Relaxed structures: R-3m Bi3Se4(0001) on P-3m1 SnS2(0001)

3 cells of Bi3Se4(0001) on 4 of SnS2(0001), with [1-100] along [11-20]; the film is strained by −2.2% and −2.2% in the plane and +3.6% along its normal. The learned potential PET-MAD placed the film on the substrate, for up to three pairs of terminations. DFT then relaxed up to 6 Å on each side of the interface, with the rest of the substrate held and the rest of the film rigid, and the same atoms of each slab alone.

The interface (9 Bi, 32 S, 12 Se and 16 Sn atoms), relaxed in r2SCAN+rVV10:
69
Lattice="7.3279 0 0 -3.6639 6.3461 0 0 0 48" pbc="T T F"
S 1.834 1.06 6.898
S 5.498 1.06 6.898
S 0.002 4.234 6.898
S 3.666 4.234 6.898
Sn 0.002 0.003 8.363
Sn 3.666 0.003 8.363
Sn -1.83 3.176 8.363
Sn 1.834 3.176 8.363
S 0 2.118 9.826
S 3.664 2.118 9.826
S -1.832 5.291 9.826
S 1.832 5.291 9.826
S 1.832 1.058 12.823
S 5.496 1.058 12.823
S 0 4.231 12.823
S 3.664 4.231 12.823
Sn 0 0 14.287
Sn 3.664 0 14.287
Sn -1.832 3.173 14.287
Sn 1.832 3.173 14.287
S 0 2.115 15.751
S 3.664 2.115 15.751
S -1.832 5.288 15.751
S 1.832 5.288 15.751
S 1.832 1.058 18.751
S 5.496 1.058 18.751
S 0 4.231 18.751
S 3.664 4.231 18.751
Sn 0 0 20.215
Sn 3.664 0 20.215
Sn -1.832 3.173 20.215
Sn 1.832 3.173 20.215
S 0 2.115 21.678
S 3.664 2.115 21.678
S -1.832 5.288 21.678
S 1.832 5.288 21.678
S 1.826 1.058 24.653
S 5.5 1.051 24.654
S -0.009 4.22 24.653
S 3.662 4.226 24.659
Sn -1.828 3.17 26.117
Sn 1.833 3.16 26.115
Sn -0.001 6.339 26.1
Sn 3.658 6.34 26.117
S 0.002 2.105 27.598
S 3.692 2.103 27.579
S -1.839 5.304 27.581
S 1.817 5.259 27.577
Se 2.387 2.049 30.789
Se -1.19 4.116 30.788
Se 2.48 6.34 30.791
Bi 3.665 4.163 32.176
Bi 0.001 6.278 32.173
Bi 0.002 2.049 32.277
Se 4.864 2.052 34.248
Se -2.427 6.261 34.247
Se 1.238 4.189 34.251
Bi 2.445 2.049 35.918
Bi -1.219 4.165 35.918
Bi 2.445 6.28 35.918
Se -0.001 2.048 37.613
Se 3.663 4.163 37.613
Se -0.001 6.278 37.613
Bi 4.891 2.042 39.656
Bi 1.227 4.158 39.656
Bi -2.437 6.273 39.656
Se 2.443 2.04 41.119
Se -1.221 4.156 41.119
Se 2.443 6.271 41.119

The strained slab of R-3m Bi3Se4(0001) alone (9 Bi and 12 Se atoms), relaxed in r2SCAN+rVV10:
21
Lattice="7.3279 0 0 -3.6639 6.3461 0 0 0 24" pbc="T T F"
Se 2.444 2.046 6.858
Se -1.218 4.162 6.858
Se 2.444 6.277 6.856
Bi -0.002 2.042 8.287
Bi 3.663 4.158 8.288
Bi 0 6.274 8.288
Se 4.887 2.046 10.319
Se 1.222 4.161 10.319
Se -2.441 6.277 10.32
Bi 2.444 2.044 11.999
Bi -1.22 4.16 11.999
Bi 2.443 6.275 11.999
Se -0.003 2.043 13.694
Se 3.661 4.158 13.694
Se -0.003 6.273 13.694
Bi 4.889 2.037 15.738
Bi 1.225 4.153 15.738
Bi -2.439 6.268 15.738
Se 2.441 2.035 17.2
Se -1.223 4.151 17.2
Se 2.441 6.266 17.2
